Relaxed structures from a DFT study of a free-standing (100) film of 8 cation layers cut from non-polar orthorhombic (Pbcn) Hf0.5Zr0.5O2; indexed on a 4.9 × 5.7 × 5.2 Å cell, Hf and Zr in alternate planes, bare

They can include metastable forms, forms that only their symmetry keeps from distorting, and reference structures, such as a clean host or a free molecule. Many lattices were held, and may come from another functional. Learned potentials proposed many of the starting structures, and made any amorphous part.

A film (8 Hf, 32 O and 8 Zr atoms), relaxed in r2SCAN+rVV10:
48
Lattice="5.2088 0 0 0 5.6945 0 0 0 33.4" pbc="T T F"
O 0.484 0.549 7.002
O 3.057 5.153 6.999
Zr 4.088 0.843 8.004
Hf 1.488 4.88 8.101
O 4.891 5.128 9.229
O 2.293 0.529 9.298
O 4.858 2.292 9.342
O 2.245 3.36 9.307
Hf 1.281 1.844 10.511
Zr 3.893 3.864 10.499
O 2.991 2.246 11.614
O 0.405 3.431 11.628
O 0.415 0.594 11.874
O 3.011 5.067 11.897
Zr 3.91 1.048 12.987
Hf 1.311 4.661 12.99
O 2.219 0.563 14.125
O 4.838 5.1 14.104
O 4.829 2.25 14.348
O 2.209 3.412 14.331
Hf 1.299 1.803 15.463
Zr 3.904 3.905 15.46
O 2.983 2.246 16.57
O 0.391 3.413 16.592
O 0.391 0.566 16.808
O 2.983 5.094 16.83
Zr 3.904 1.057 17.94
Hf 1.298 4.65 17.937
O 2.209 0.564 19.069
O 4.828 5.097 19.051
O 4.837 2.252 19.296
O 2.218 3.409 19.274
Hf 1.31 1.813 20.41
Zr 3.908 3.894 20.412
O 3.01 2.219 21.502
O 0.414 3.44 21.526
O 0.403 0.583 21.771
O 2.989 5.092 21.786
Zr 3.89 1.015 22.901
Hf 1.278 4.69 22.889
O 2.243 0.512 24.093
O 2.29 3.375 24.102
O 4.856 5.138 24.059
O 4.889 2.28 24.17
Hf 1.485 2.031 25.299
Zr 4.085 3.688 25.395
O 3.053 2.305 26.401
O 0.479 3.393 26.399

A film (8 Hf, 32 O and 8 Zr atoms), relaxed in r2SCAN+rVV10:
48
Lattice="5.2088 0 0 0 5.6945 0 0 0 33.5" pbc="T T F"
O 0.481 0.54 7.006
O 3.057 5.16 7.008
Zr 4.092 0.845 8.014
Hf 1.491 4.88 8.111
O 4.895 5.134 9.241
O 2.295 0.532 9.306
O 4.865 2.298 9.346
O 2.252 3.362 9.315
Hf 1.285 1.847 10.517
Zr 3.897 3.867 10.509
O 2.995 2.248 11.621
O 0.409 3.433 11.637
O 0.42 0.597 11.881
O 3.014 5.07 11.905
Zr 3.915 1.051 12.993
Hf 1.314 4.665 12.997
O 2.224 0.566 14.131
O 4.841 5.102 14.11
O 2.213 3.415 14.337
O 4.831 2.252 14.356
Hf 1.305 1.808 15.465
Zr 3.905 3.911 15.47
O 2.982 2.257 16.582
O 0.391 3.413 16.597
O 0.393 0.566 16.804
O 2.986 5.098 16.837
Zr 3.922 1.072 17.949
Hf 1.292 4.66 17.932
O 2.211 0.582 19.055
O 4.835 5.11 19.061
O 4.84 2.266 19.302
O 2.187 3.438 19.306
Hf 1.332 1.816 20.395
Zr 3.868 3.942 20.44
O 2.981 2.275 21.532
O 0.315 3.357 21.621
O 0.373 0.601 21.742
O 2.961 5.156 21.738
Hf 1.227 4.709 22.803
Zr 4.059 1.249 22.973
O 2.354 0.568 23.942
O 2.211 3.437 24.04
O 4.841 5.149 24.068
O 4.918 2.138 24.595
Hf 1.574 1.855 25.362
Zr 3.204 4.622 25.403
O 2.138 0.236 26.394
O 2.607 3.107 26.494
